Relaxed point defects in Sc3ZrN3 (I-43m)

Each is one defect in a periodic cell, named by the atoms that it adds and removes. Nearby atoms may have rearranged, and its site needn't be the most stable one. Unless it was free, the lattice is the bulk crystal's, which may come from another functional.

One interstitial He atom (HeN12Sc12Zr4), relaxed in r2SCAN with the lattice free:
29
Lattice="4.5539 4.5539 -4.5539 4.5563 4.5563 4.5587 4.5587 -4.5563 4.5563" pbc="T T T"
Zr 5.78 3.328 -3.328
He 2.772 2.772 -2.772
Zr 1.165 1.165 -1.165
Zr 7.884 7.884 -1.221
N 3.377 1.125 -1.125
Sc 5.58 1.127 -1.127
N 5.684 3.398 -1.145
Sc 7.964 3.504 -1.119
N 7.954 5.701 -1.126
Sc 3.405 3.405 -0.958
Sc 5.684 5.684 -1.021
Sc 3.507 1.122 1.149
Sc 5.678 3.408 1.052
N 3.382 -1.151 1.151
Sc 5.517 -1.152 1.152
N 5.704 1.128 1.158
Zr 7.886 1.224 1.229
N 3.406 3.406 1.176
N 7.962 3.38 1.153
Sc 10.234 3.504 1.151
Sc 7.961 5.514 1.154
N 5.681 5.681 1.182
N 10.241 5.701 1.161
N 5.684 -1.18 3.431
Sc 5.686 1.024 3.429
N 7.957 1.128 3.411
Sc 8.063 3.408 3.437
N 10.26 3.398 3.431
Sc 7.966 1.122 5.608

One interstitial F atom (FN36Sc36Zr12), relaxed in r2SCAN with the lattice free:
85
Lattice="-0.0013 -9.0787 0.0013 -0.0013 -0.0013 9.0787 -13.6139 4.5368 4.5407" pbc="T T T"
N -1.142 -5.71 1.15
Sc -1.147 -3.518 1.148
N -3.39 1.12 1.145
Zr -1.198 -7.908 1.199
N -3.409 -3.419 1.161
N -1.145 -7.957 3.394
Sc -10.116 -5.692 3.426
N -7.926 -5.693 3.411
Zr -5.736 -5.749 3.36
Sc -1.047 -5.694 3.41
Sc -8.044 -3.423 3.414
Zr -3.356 -3.369 3.36
N -1.161 -3.42 3.411
N -7.957 -1.155 3.382
N -3.409 -1.17 3.41
Sc -5.673 -1.052 3.42
Sc -3.406 1.018 3.411
N -5.679 1.137 3.41
Sc -1.147 -1.157 3.509
Sc -7.942 1.123 3.514
Sc -10.226 -1.163 3.55
Sc -1.148 -7.962 5.585
Sc -7.939 -1.155 5.582
Sc -10.22 1.126 5.582
N -3.407 -7.943 5.686
Sc -8.041 -5.704 5.695
Zr -3.357 -5.749 5.74
N -1.166 -5.697 5.688
Sc -10.116 -3.435 5.683
N -7.926 -3.42 5.684
Zr -5.736 -3.369 5.74
Sc -1.047 -3.419 5.685
N -10.224 -1.161 5.71
N -5.683 -1.172 5.684
N -1.142 -1.158 5.701
Sc -12.497 -1.053 5.683
Sc -3.406 -1.053 5.686
Sc -5.687 1.02 5.693
N -12.484 1.135 5.685
N -7.946 1.119 5.698
Zr -12.436 3.333 5.736
N -10.233 3.384 5.685
Zr -10.265 -1.204 7.841
N -3.407 -5.695 7.934
Sc -10.221 -5.593 7.944
Sc -7.943 -3.524 7.947
N -5.68 -3.42 7.933
N -1.145 -3.403 7.948
Sc -5.576 -1.155 7.943
N -3.391 -1.155 7.95
Zr -1.198 -1.208 7.899
Sc -12.583 1.122 7.946
Sc -3.511 1.119 7.95
Zr -7.908 1.158 7.911
N -12.484 3.383 7.934
N -7.947 -5.708 7.951
Sc -5.688 -5.703 8.05
Sc -1.148 -5.594 7.953
N -10.219 -3.393 7.963
N -12.455 -1.156 7.965
N -5.697 1.117 7.951
Sc -12.487 -3.423 8.05
Sc -3.408 -3.421 8.052
Sc -3.407 -5.696 10.123
Sc -5.674 -3.431 10.121
Sc -12.497 3.385 10.122
N -5.684 -5.694 10.241
Sc -7.94 -5.592 10.225
Sc -10.227 -3.561 10.233
N -12.478 -3.418 10.241
N -7.958 -3.393 10.225
Sc -12.624 -1.164 10.232
N -5.705 -1.158 10.226
Sc -3.51 -1.158 10.227
N -12.455 1.104 10.224
Sc -5.576 1.125 10.223
N -10.224 3.359 10.23
Zr -7.834 -1.205 10.274
Zr -10.265 1.227 10.272
F -10.347 -1.287 10.356
Zr -12.448 -3.385 12.453
N -10.234 -3.417 12.485
N -12.478 -1.173 12.487
Sc -12.487 1.018 12.491
N -10.219 1.106 12.462

One interstitial H atom (HN36Sc36Zr12), relaxed in r2SCAN with the lattice free:
85
Lattice="0 -9.0775 0 0 0 9.0775 -13.6156 4.5387 -4.5387" pbc="T T T"
N -10.213 -1.142 -3.394
Sc -12.481 -1.042 -3.411
N -12.468 1.149 -3.399
Zr -12.422 3.345 -3.354
N -10.227 3.39 -3.399
N -5.676 -3.404 -1.162
Zr -10.271 -1.198 -1.203
Zr -7.883 1.187 -1.196
N -12.468 3.39 -1.158
N -7.937 -5.696 -1.143
Sc -10.21 -5.578 -1.139
Sc -7.939 -3.505 -1.145
N -10.213 -3.389 -1.147
N -12.461 -1.142 -1.146
Sc -5.572 -1.141 -1.146
Sc -12.577 1.132 -1.141
N -5.691 1.134 -1.143
Sc -3.496 1.131 -1.14
Sc -5.675 -5.68 -1.042
Sc -12.481 -3.407 -1.047
Sc -3.403 -3.409 -1.044
Sc -3.403 -5.673 1.03
Sc -5.675 -3.402 1.029
Sc -12.481 3.402 1.033
N -3.386 -7.933 1.14
N -5.676 -5.677 1.149
N -1.145 -5.692 1.14
Sc -7.939 -5.576 1.132
Sc -10.21 -3.504 1.125
Sc -1.133 -3.501 1.128
N -12.468 -3.394 1.144
N -7.937 -3.385 1.13
N -3.4 -3.4 1.145
Sc -12.577 -1.136 1.127
N -5.691 -1.138 1.13
Sc -3.496 -1.135 1.126
N -12.461 1.137 1.133
Sc -5.572 1.137 1.133
N -10.213 3.385 1.134
Zr -1.192 -7.888 1.185
Zr -7.883 -1.191 1.183
Zr -10.271 1.194 1.19
Zr -5.73 -5.73 3.343
Zr -12.422 -3.349 3.34
Zr -3.343 -3.344 3.336
N -1.145 -7.933 3.381
Sc -10.118 -5.674 3.399
N -7.922 -5.677 3.396
Sc -1.036 -5.675 3.398
N -10.227 -3.394 3.385
Sc -8.042 -3.401 3.393
N -1.153 -3.401 3.392
N -12.468 -1.153 3.385
N -3.4 -1.154 3.392
N -7.937 -1.139 3.377
Sc -5.675 -1.038 3.393
Sc -12.481 1.038 3.398
Sc -3.403 1.035 3.4
N -10.213 1.138 3.38
N -5.676 1.153 3.395
Sc -10.21 -1.134 3.495
Sc -1.133 -1.136 3.492
Sc -7.939 1.137 3.497
Sc -1.133 -7.945 5.572
Sc -7.939 -1.141 5.567
Sc -10.21 1.13 5.569
N -3.4 -7.928 5.672
Sc -8.042 -5.68 5.671
Zr -3.343 -5.737 5.728
N -1.153 -5.68 5.671
Sc -10.118 -3.408 5.665
N -7.922 -3.404 5.668
Zr -5.73 -3.351 5.721
Sc -1.036 -3.407 5.666
N -5.676 -1.157 5.669
N -1.145 -1.149 5.683
Sc -3.403 -1.039 5.664
Sc -5.675 1.033 5.671
N -7.937 1.135 5.687
N -3.4 -5.681 7.919
Sc -1.133 -5.581 7.936
N -1.145 -3.39 7.924
Zr -1.192 -1.194 7.879
N -3.386 -1.149 7.924
H 0.001 -0.002 9.071

One interstitial O atom (N36OSc36Zr12), relaxed in r2SCAN with the lattice free:
85
Lattice="0.0025 -9.0688 -0.0031 -0.0031 0.0031 9.0665 -13.6025 -4.5321 -4.5301" pbc="T T T"
N -10.225 -10.247 -3.399
Sc -12.482 -10.135 -3.422
N -12.494 -7.964 -3.419
Zr -12.431 -5.769 -3.41
N -10.238 -5.713 -3.409
Zr -10.272 -10.285 -1.197
Sc -5.585 -10.242 -1.154
N -5.706 -7.969 -1.153
Sc -3.515 -7.974 -1.154
Zr -7.901 -7.924 -1.202
N -12.491 -5.702 -1.183
N -7.956 -5.728 -1.152
Sc -7.946 -3.539 -1.153
N -10.227 -3.42 -1.153
N -5.685 -3.437 -1.166
N -12.462 -10.238 -1.149
Sc -12.581 -7.958 -1.143
Sc -5.693 -5.712 -1.053
Sc -10.242 -5.605 -1.146
Sc -12.482 -12.512 -1.042
Sc -3.44 -3.43 -1.05
Sc -3.433 -5.697 1.018
Sc -5.692 -3.433 1.022
N -12.482 -12.496 1.127
Sc -12.583 -10.234 1.132
N -5.706 -10.243 1.12
N -12.482 -7.972 1.127
Sc -5.596 -7.973 1.116
N -3.407 -7.964 1.123
Sc -12.494 -5.702 1.12
N -10.223 -5.723 1.113
N -5.694 -5.708 1.14
N -1.152 -5.713 1.108
Sc -7.966 -5.608 1.125
Sc -10.224 -3.531 1.118
N -7.956 -3.419 1.12
N -3.407 -3.436 1.127
Sc -3.515 -1.174 1.118
Zr -7.902 -10.291 1.164
Zr -10.264 -7.924 1.155
Zr -1.254 -7.879 1.206
Sc -1.168 -3.54 1.154
Zr -12.43 -12.5 3.322
Zr -5.76 -5.76 3.328
Zr -3.378 -3.387 3.341
N -12.499 -10.259 3.383
N -7.959 -10.24 3.359
Sc -5.694 -10.143 3.379
Sc -3.43 -8.074 3.39
Sc -12.462 -7.97 3.38
N -10.23 -7.977 3.368
N -1.151 -7.972 3.364
N -5.694 -7.949 3.382
N -12.499 -5.712 3.386
Sc -10.227 -5.704 3.384
N -7.928 -5.707 3.381
Sc -1.05 -5.701 3.39
N -10.239 -3.431 3.38
Sc -8.07 -3.44 3.379
N -1.164 -3.434 3.379
N -3.416 -1.193 3.383
Sc -10.241 -10.237 3.482
Sc -7.97 -7.964 3.48
Sc -1.146 -1.176 3.493
Sc -7.95 -10.243 5.552
Sc -10.224 -7.974 5.559
Sc -1.165 -7.965 5.551
Sc -8.071 -5.71 5.648
Sc -1.058 -3.432 5.628
N -5.693 -10.257 5.652
Sc -3.415 -10.142 5.656
Sc -5.693 -8.072 5.656
N -7.96 -7.968 5.669
N -3.418 -7.948 5.651
Zr -3.372 -5.749 5.7
N -1.166 -5.7 5.665
Sc -10.122 -3.423 5.665
N -7.941 -3.437 5.65
Zr -5.738 -3.387 5.699
N -1.159 -1.182 5.66
N -3.405 -5.694 7.896
Sc -1.145 -5.63 7.911
O -1.154 -3.461 7.909
N -3.397 -1.18 7.918
Zr -1.159 -1.165 7.869

One interstitial Cl atom (ClN36Sc36Zr12), relaxed in r2SCAN with the lattice free:
85
Lattice="0.0045 -9.1121 0.005 -0.0045 -0.005 9.1121 -13.6488 -4.5468 -4.5468" pbc="T T T"
Cl -12.459 -12.479 -3.379
Sc -12.507 -10.062 -3.423
N -12.492 -7.954 -3.41
Zr -12.418 -5.862 -3.338
Zr -10.272 -10.299 -1.198
Sc -3.526 -7.961 -1.153
Zr -7.897 -7.913 -1.194
N -5.681 -3.407 -1.167
N -10.206 -12.505 -1.134
N -12.486 -10.232 -1.132
Sc -5.583 -10.244 -1.144
Sc -12.607 -7.971 -1.118
N -5.705 -7.964 -1.146
N -12.5 -5.704 -1.144
N -7.944 -5.709 -1.148
Sc -10.215 -5.592 -1.14
Sc -7.939 -3.513 -1.146
Sc -12.507 -12.524 -0.962
Sc -5.686 -5.691 -1.042
Sc -3.411 -3.405 -1.045
Sc -12.495 -5.707 1.029
Sc -3.427 -5.672 1.029
Sc -5.689 -3.404 1.029
N -12.492 -12.511 1.147
Sc -3.526 -10.253 1.14
Sc -12.607 -10.218 1.129
N -5.705 -10.246 1.137
N -12.485 -7.957 1.143
Sc -5.599 -7.962 1.139
N -3.436 -7.957 1.143
N -10.226 -5.712 1.137
N -1.154 -5.693 1.135
Sc -7.941 -5.591 1.138
Sc -10.203 -3.516 1.124
Sc -1.152 -3.518 1.136
N -7.945 -3.391 1.133
Zr -7.897 -10.294 1.187
Zr -10.265 -7.914 1.187
Zr -1.323 -7.887 1.214
N -5.689 -5.689 1.151
N -3.409 -3.4 1.151
Zr -12.418 -12.438 3.239
N -10.22 -12.519 3.399
N -12.5 -10.244 3.397
N -7.944 -10.249 3.391
Sc -5.686 -10.143 3.41
Sc -12.495 -8.071 3.393
Sc -3.427 -8.071 3.428
N -10.226 -7.963 3.389
N -1.154 -7.965 3.408
N -5.689 -7.95 3.412
Sc -10.114 -5.702 3.399
N -7.926 -5.692 3.408
Zr -5.728 -5.744 3.356
Sc -1.04 -5.686 3.414
Sc -8.04 -3.406 3.393
Zr -3.357 -3.353 3.355
N -1.162 -3.411 3.406
N -3.413 -1.157 3.405
Sc -10.215 -10.241 3.508
Sc -7.941 -7.962 3.509
Sc -1.149 -1.147 3.516
Sc -7.939 -10.246 5.588
Sc -10.203 -7.977 5.585
Sc -1.152 -7.964 5.582
N -5.681 -10.267 5.694
N -10.211 -10.24 5.707
Sc -3.411 -10.145 5.695
Sc -5.689 -8.071 5.696
N -7.945 -7.967 5.709
N -3.409 -7.95 5.7
N -10.225 -5.706 5.694
Sc -8.04 -5.707 5.694
Zr -3.357 -5.745 5.748
N -1.162 -5.694 5.689
Sc -10.032 -3.418 5.683
N -7.894 -3.412 5.688
Zr -5.727 -3.353 5.747
Sc -1.043 -3.411 5.69
N -1.141 -1.142 5.706
N -3.413 -5.696 7.944
Zr -1.222 -1.214 7.887
Sc -1.149 -5.585 7.954
N -1.141 -3.395 7.959
N -3.398 -1.14 7.96

One interstitial S atom (N36SSc36Zr12), relaxed in r2SCAN with the lattice free:
85
Lattice="-0.0046 -9.117 0.0113 0.006 -0.0113 9.1051 -13.6375 4.5461 4.538" pbc="T T T"
N -1.186 -5.685 1.134
Sc -1.168 -3.491 1.119
Zr -1.23 -7.876 1.189
Sc -8.138 -3.363 3.251
Zr -3.333 -3.281 3.301
N -1.183 -7.941 3.385
Sc -10.176 -5.673 3.404
N -7.983 -5.696 3.379
Zr -5.794 -5.741 3.401
Sc -1.079 -5.666 3.409
N -1.191 -3.382 3.401
N -7.995 -1.088 3.355
N -3.437 -1.116 3.385
Sc -5.724 -0.998 3.405
Sc -3.43 1.065 3.381
N -5.716 1.186 3.381
Sc -10.292 -1.118 3.488
Sc -1.16 -1.1 3.503
Sc -8.004 1.17 3.457
Sc -7.967 -0.97 5.549
Sc -1.18 -7.942 5.583
Sc -10.285 1.173 5.563
N -3.436 -7.941 5.689
Sc -7.996 -5.802 5.691
N -5.698 -5.692 5.674
Zr -3.425 -5.747 5.748
N -1.196 -5.667 5.68
Sc -10.373 -3.407 5.659
S -7.996 -3.378 5.667
Zr -5.559 -3.389 5.743
Sc -1.083 -3.39 5.68
N -10.298 -1.103 5.687
N -5.694 -1.12 5.671
N -1.177 -1.115 5.697
Sc -12.551 -1.003 5.669
Sc -3.443 -0.99 5.678
N -12.548 1.18 5.664
N -7.997 1.169 5.678
Sc -5.696 1.163 5.673
Zr -12.501 3.367 5.721
N -10.323 3.42 5.664
Sc -10.272 -5.578 7.936
Sc -1.176 -5.57 7.95
N -1.177 -3.373 7.949
Zr -10.326 -1.186 7.88
Zr -1.225 -1.171 7.891
N -12.525 -1.12 7.943
Sc -5.61 -1.117 7.931
Sc -12.635 1.158 7.944
Zr -7.934 1.204 7.928
Sc -3.536 1.165 7.949
N -12.541 3.431 7.919
N -7.992 -5.712 7.973
Sc -5.707 -5.676 7.96
N -3.432 -5.691 7.956
N -10.303 -3.385 7.955
N -5.685 -3.396 7.968
N -3.414 -1.111 7.955
N -5.725 1.161 7.953
Sc -7.986 -3.511 8.074
Sc -12.554 -3.395 8.06
Sc -3.423 -3.387 8.067
Sc -3.454 -5.683 10.126
Sc -5.708 -3.404 10.122
Sc -12.539 3.428 10.112
N -3.417 -7.952 10.239
Sc -7.979 -5.601 10.23
Sc -10.306 -3.505 10.222
N -12.551 -3.4 10.236
N -7.991 -3.392 10.226
Sc -12.646 -1.122 10.22
N -5.732 -1.117 10.227
Sc -3.545 -1.108 10.22
N -12.525 1.159 10.218
Sc -5.61 1.175 10.217
N -10.274 3.408 10.219
N -5.709 -5.682 10.275
N -3.442 -3.394 10.254
Zr -7.932 -1.147 10.261
Zr -10.331 1.216 10.271
Zr -12.523 -3.347 12.433
N -10.316 -3.401 12.476
N -12.544 -1.136 12.486
Sc -12.54 1.049 12.483
N -10.274 1.163 12.466
